Relaxed structures from a DFT study of I on N's site in free-standing monolayer h-BN

They can include metastable forms and reference structures, such as a clean host or a free molecule. Learned potentials proposed many of the starting structures, and made any amorphous part.

A slab (B81IN80, charge -1, net moment 1 μB), relaxed in rev-vdW-DF2:
162
Lattice="22.5838 0 0 -11.2919 19.5581 0 0 0 16" pbc="T T F"
B 0.117 0.238 6.438
B 1.107 1.953 6.437
N 1.167 3.482 6.416
B 2.428 4.243 6.42
N 2.468 5.725 6.398
N 4.992 5.767 6.419
B 1.229 6.471 6.434
B 3.722 6.468 6.396
B 6.246 6.501 6.434
N 1.243 7.936 6.422
N 3.744 7.933 6.381
N 6.258 7.955 6.406
B 2.494 8.664 6.397
B 4.998 8.671 6.385
B 7.513 8.69 6.424
N 2.506 10.123 6.401
N 5.013 10.13 6.377
N 7.523 10.144 6.404
B 1.255 10.851 6.443
B 3.76 10.856 6.389
B 6.268 10.869 6.383
B 8.777 10.88 6.425
N 3.769 12.311 6.397
N 6.28 12.325 6.377
N 8.786 12.334 6.408
B 2.516 13.035 6.434
B 5.025 13.047 6.389
B 7.536 13.067 6.386
B 10.04 13.072 6.437
N 5.032 14.499 6.401
N 7.548 14.522 6.382
N 10.048 14.524 6.422
B 3.777 15.219 6.442
B 6.29 15.239 6.397
B 8.806 15.274 6.397
N 6.295 16.687 6.423
N 8.822 16.732 6.4
B 7.557 17.431 6.435
B 10.086 17.507 6.422
N 10.114 18.979 6.417
N 3.725 3.583 6.472
N 6.25 3.608 6.539
B 4.977 4.314 6.474
B 7.504 4.335 6.532
N -0.017 5.749 6.521
N 7.509 5.786 6.482
N 10.024 5.796 6.548
B 8.765 6.516 6.499
N 8.77 7.968 6.467
N 11.281 7.974 6.544
B -0.004 8.668 6.481
B 10.026 8.699 6.493
N 0.001 10.125 6.479
N 10.031 10.152 6.468
B -1.251 10.852 6.529
B 11.286 10.883 6.501
N -1.248 12.305 6.538
N 1.261 12.305 6.457
N 11.29 12.335 6.485
B 0.007 13.03 6.508
B 12.544 13.065 6.535
N 0.01 14.481 6.53
N 2.52 14.487 6.457
N 12.547 14.514 6.542
B 1.266 15.21 6.507
B 11.299 15.264 6.477
N 1.266 16.66 6.537
N 3.778 16.668 6.478
N 11.306 16.714 6.474
B 2.523 17.389 6.528
B 5.038 17.401 6.481
N 7.559 18.872 6.522
B 12.555 0.001 6.598
B 15.07 0.006 6.59
B 17.59 0.018 6.597
B 20.118 0.055 6.613
N 2.477 1.411 6.637
N 7.521 1.443 6.636
N 10.035 1.447 6.619
N 12.548 1.45 6.62
N 15.06 1.454 6.645
B 3.718 2.141 6.602
B 6.252 2.16 6.613
B 8.773 2.168 6.611
B 11.289 2.173 6.617
B 13.805 2.175 6.645
N 8.769 3.618 6.574
N 11.284 3.623 6.61
B -0.026 4.281 6.612
B 10.024 4.344 6.577
B 12.54 4.348 6.632
N 12.536 5.799 6.619
B -1.258 6.489 6.597
B 11.28 6.523 6.571
B 13.794 6.523 6.647
N -1.258 7.948 6.552
N -3.766 7.962 6.646
N 13.792 7.975 6.62
B -2.508 8.677 6.591
B 12.538 8.701 6.572
B 15.051 8.697 6.634
B 17.565 8.688 6.647
N -5.02 10.14 6.622
N -2.507 10.131 6.571
N 15.05 10.148 6.612
N 12.539 10.152 6.55
B -6.274 10.868 6.619
B -3.76 10.858 6.6
B 13.796 10.878 6.58
N -6.273 12.317 6.621
N -3.758 12.308 6.603
N 13.797 12.328 6.577
B -7.529 13.049 6.613
B -5.014 13.035 6.626
B -2.502 13.031 6.583
N -7.526 14.496 6.637
N -2.499 14.48 6.604
B -8.782 15.237 6.615
B -3.754 15.206 6.645
B -1.244 15.206 6.581
N -1.243 16.655 6.604
B -10.032 17.441 6.604
B -2.499 17.38 6.645
B 0.011 17.383 6.582
N 0.008 18.832 6.602
N 2.519 18.837 6.57
N 5.035 18.847 6.551
N -10.021 18.881 6.638
B -1.249 19.555 6.626
N 5.003 1.435 6.659
N 17.575 1.459 6.701
B 16.321 2.177 6.703
N 13.796 3.626 6.665
B 15.054 4.348 6.708
N -2.514 5.781 6.702
N 15.048 5.8 6.698
B 16.308 6.52 6.708
B 18.821 6.508 6.704
N 16.305 7.971 6.666
N -5.01 14.482 6.651
B -6.266 15.21 6.669
N -8.779 16.681 6.66
N -6.259 16.653 6.707
N -3.751 16.653 6.67
B -7.516 17.382 6.712
B -5.008 17.379 6.702
N -7.502 18.819 6.738
N -5.004 18.825 6.707
N -2.5 18.829 6.651
B -8.754 19.542 6.697
B -6.265 19.549 6.711
B -3.759 19.552 6.669
B 18.839 2.175 6.842
N 16.306 3.626 6.754
B 17.568 4.345 6.808
B 20.082 4.329 6.842
N 17.559 5.796 6.755
N 20.088 1.459 6.911
N -1.256 3.605 6.911
N 18.814 3.625 6.892
B 21.302 2.189 7.326
I -0.801 1.912 9.623

A slab (B144IN143, charge -1, net moment 1 μB), relaxed in r2SCAN+rVV10:
288
Lattice="29.9931 0 0 -14.9966 25.9748 0 0 0 16" pbc="T T F"
N 4.983 10.075 6.343
B 6.232 10.804 6.344
N 6.241 12.254 6.333
B 4.992 12.976 6.34
B 7.491 12.983 6.336
N 4.999 14.424 6.343
N 7.498 14.431 6.329
B 6.249 15.152 6.336
B 8.748 15.161 6.336
N 6.254 16.598 6.343
N 8.755 16.608 6.332
B 7.505 17.328 6.339
B 10.006 17.34 6.342
N 10.013 18.787 6.341
N 1.159 3.464 6.434
B 2.414 4.218 6.434
N 2.453 5.694 6.399
N 4.968 5.735 6.419
B 1.219 6.437 6.438
B 3.701 6.431 6.389
B 6.216 6.463 6.426
N 1.231 7.896 6.416
N 3.722 7.891 6.363
N 6.227 7.911 6.383
N 8.731 7.925 6.436
B 2.477 8.619 6.379
B 4.97 8.622 6.36
B 7.476 8.639 6.392
B 9.981 8.651 6.449
N 2.487 10.073 6.374
N 7.485 10.087 6.363
N 9.987 10.097 6.414
B 1.242 10.799 6.416
B 3.735 10.798 6.353
B 8.734 10.815 6.376
B 11.237 10.823 6.434
N 1.247 12.249 6.418
N 3.743 12.249 6.353
N 8.742 12.262 6.354
N 11.241 12.269 6.408
B 2.495 12.972 6.386
B 9.991 12.991 6.37
B 12.491 12.997 6.434
N 2.5 14.42 6.396
N 9.997 14.438 6.353
N 12.496 14.442 6.413
B 1.252 15.143 6.444
B 3.75 15.146 6.374
B 11.247 15.168 6.374
B 13.745 15.17 6.447
N 3.754 16.592 6.389
N 11.253 16.614 6.362
N 13.749 16.615 6.434
B 2.505 17.313 6.436
B 5.005 17.319 6.373
B 12.503 17.345 6.391
N 5.008 18.764 6.395
N 7.51 18.773 6.351
N 12.508 18.791 6.381
B 3.758 19.484 6.443
B 6.26 19.492 6.385
B 8.762 19.506 6.351
B 11.265 19.524 6.358
B 13.757 19.525 6.424
N 6.262 20.935 6.417
N 8.766 20.949 6.372
N 11.274 20.971 6.361
N 13.763 20.97 6.417
B 7.515 21.665 6.415
B 10.021 21.685 6.377
B 12.527 21.718 6.388
N 10.024 23.125 6.415
N 12.541 23.168 6.398
B 11.281 23.865 6.437
B 13.8 23.939 6.433
N 13.826 25.404 6.434
B 0.121 0.242 6.471
B 1.101 1.939 6.472
N 3.707 3.563 6.499
B 4.953 4.29 6.495
N -0.021 5.721 6.54
N 7.476 5.754 6.481
N 9.982 5.765 6.536
B 8.725 6.479 6.484
B 11.232 6.488 6.54
N 11.235 7.933 6.499
B -0.01 8.626 6.483
B 12.485 8.658 6.515
N -0.006 10.079 6.468
N 12.488 10.103 6.483
B -1.251 10.804 6.524
B 13.738 10.828 6.508
N -1.25 12.253 6.516
N 13.741 12.273 6.483
B 0 12.973 6.469
B 14.991 12.998 6.515
N 0.002 14.42 6.477
N 14.993 14.443 6.497
B -1.246 15.143 6.53
B 16.243 15.168 6.538
N -1.244 16.588 6.547
N 1.255 16.589 6.462
N 16.245 16.612 6.534
B 0.006 17.311 6.516
B 14.998 17.343 6.482
N 0.008 18.755 6.541
N 2.507 18.758 6.462
N 15.001 18.788 6.479
B 1.258 19.479 6.516
N 1.259 20.922 6.546
N 3.759 20.927 6.477
B 2.509 21.647 6.529
B 5.011 21.653 6.468
B 15.008 21.705 6.493
N 5.01 23.095 6.515
N 7.515 23.106 6.466
N 15.014 23.147 6.497
B 6.264 23.821 6.523
B 8.771 23.835 6.482
N 11.281 25.297 6.539
B 17.503 0.001 6.637
B 20.006 0.004 6.627
B 22.512 0.01 6.626
B 25.023 0.022 6.631
B 27.541 0.06 6.639
N 6.223 3.588 6.574
N 8.732 3.599 6.607
N 11.237 3.604 6.627
N 13.741 3.607 6.647
B -0.028 4.258 6.64
B 7.471 4.31 6.554
B 9.981 4.321 6.59
B 12.487 4.327 6.62
N 12.486 5.771 6.585
N 14.989 5.774 6.635
B -1.255 6.458 6.632
B 13.736 6.493 6.595
N -1.256 7.911 6.575
N 13.737 7.938 6.565
N 16.238 7.94 6.635
B -2.499 8.638 6.627
B 14.988 8.661 6.587
N -2.501 10.087 6.591
N 14.988 10.106 6.56
N 17.489 10.107 6.634
B -3.747 10.811 6.628
B 16.239 10.829 6.586
N -3.748 12.258 6.609
N 16.24 12.274 6.565
N 18.74 12.272 6.635
B -4.997 12.981 6.638
B -2.497 12.976 6.564
B 17.491 12.997 6.595
N -4.996 14.426 6.635
N -2.496 14.422 6.566
N 17.492 14.441 6.584
N 19.992 14.436 6.646
B -3.745 15.145 6.609
B 18.743 15.162 6.619
N -3.743 16.589 6.623
N 18.744 16.605 6.625
B -2.493 17.31 6.598
B 17.495 17.335 6.589
N -2.491 18.754 6.622
N 17.496 18.778 6.606
B -1.242 19.476 6.596
B 16.249 19.514 6.552
N -1.241 20.92 6.622
N 16.25 20.956 6.572
B 0.009 21.643 6.598
N 0.008 23.087 6.623
N 2.508 23.09 6.566
B 1.258 23.81 6.609
B 3.76 23.814 6.563
N 1.255 25.253 6.635
N 3.757 25.256 6.609
N 6.26 25.262 6.59
N 8.767 25.272 6.574
B 12.499 -0.002 6.69
B 15.001 -0.001 6.658
N 2.468 1.405 6.696
N 4.982 1.428 6.731
N 7.49 1.435 6.715
N 9.993 1.439 6.694
N 12.495 1.441 6.675
N 14.996 1.443 6.665
N 17.498 1.444 6.666
N 20 1.446 6.68
N 22.502 1.45 6.709
B 3.701 2.13 6.654
B 6.224 2.148 6.676
B 8.735 2.156 6.673
B 11.24 2.161 6.666
B 13.744 2.163 6.663
B 16.247 2.165 6.669
B 18.75 2.166 6.688
B 21.254 2.167 6.722
N 16.242 3.609 6.674
N 18.744 3.61 6.712
B 14.991 4.329 6.652
B 17.494 4.33 6.693
B 19.996 4.33 6.746
N 17.49 5.775 6.691
B 16.24 6.496 6.654
B 18.742 6.496 6.716
N -3.751 7.927 6.71
N 18.739 7.941 6.701
B 24.996 8.65 6.722
B 17.49 8.662 6.657
B 19.992 8.66 6.716
B 22.494 8.657 6.746
N -5 10.096 6.681
N 19.99 10.105 6.691
N 22.492 10.102 6.712
B -6.248 10.819 6.688
B 18.741 10.828 6.654
B 21.243 10.824 6.693
N -6.249 12.264 6.666
N 21.242 12.268 6.673
B -7.498 12.987 6.669
B 19.992 12.992 6.652
N -7.498 14.431 6.664
B -6.246 15.149 6.658
B -8.748 15.155 6.662
N -8.747 16.598 6.674
N -6.244 16.592 6.671
B -9.998 17.325 6.665
B -7.495 17.316 6.689
B -4.993 17.312 6.662
N -9.996 18.766 6.692
N -7.493 18.757 6.717
N -4.991 18.754 6.687
B -11.247 19.497 6.672
B -8.744 19.482 6.728
B -6.242 19.477 6.721
B -3.741 19.476 6.67
N -11.245 20.936 6.714
N -3.74 20.919 6.695
B -4.991 21.641 6.736
B -2.491 21.641 6.67
B -12.495 21.675 6.675
N -12.493 23.111 6.731
N -2.491 23.085 6.687
B -3.743 23.806 6.721
B -1.243 23.808 6.662
B -13.741 23.869 6.653
N -3.744 25.25 6.717
N -13.73 25.3 6.695
N -1.245 25.251 6.672
B -4.998 25.971 6.729
N 25.007 1.455 6.761
B 23.759 2.169 6.778
N 21.244 3.61 6.767
N 23.744 3.61 6.849
B 22.499 4.329 6.814
N -2.503 5.755 6.762
N 19.991 5.775 6.753
N 22.491 5.774 6.816
N 24.992 5.771 6.85
B 21.244 6.494 6.776
B 23.747 6.49 6.814
B 26.248 6.479 6.778
N 21.24 7.939 6.753
N 23.742 7.936 6.767
N -8.74 20.921 6.767
N -6.239 20.919 6.751
B -9.992 21.647 6.771
B -7.491 21.642 6.779
N -9.985 23.082 6.816
N -7.487 23.082 6.804
N -4.989 23.083 6.751
B -11.237 23.809 6.803
B -8.74 23.806 6.82
B -6.242 23.806 6.779
N -11.223 25.239 6.829
N -8.736 25.246 6.817
N -6.242 25.248 6.768
B -12.47 25.959 6.766
B -9.992 25.966 6.804
B -7.497 25.969 6.772
B 26.267 2.165 6.907
B -2.488 4.309 6.907
B 25.002 4.325 6.899
N 27.51 1.451 6.959
N -1.249 3.589 6.959
N 26.242 3.609 6.973
B 28.721 2.177 7.377
I -0.81 1.91 9.671
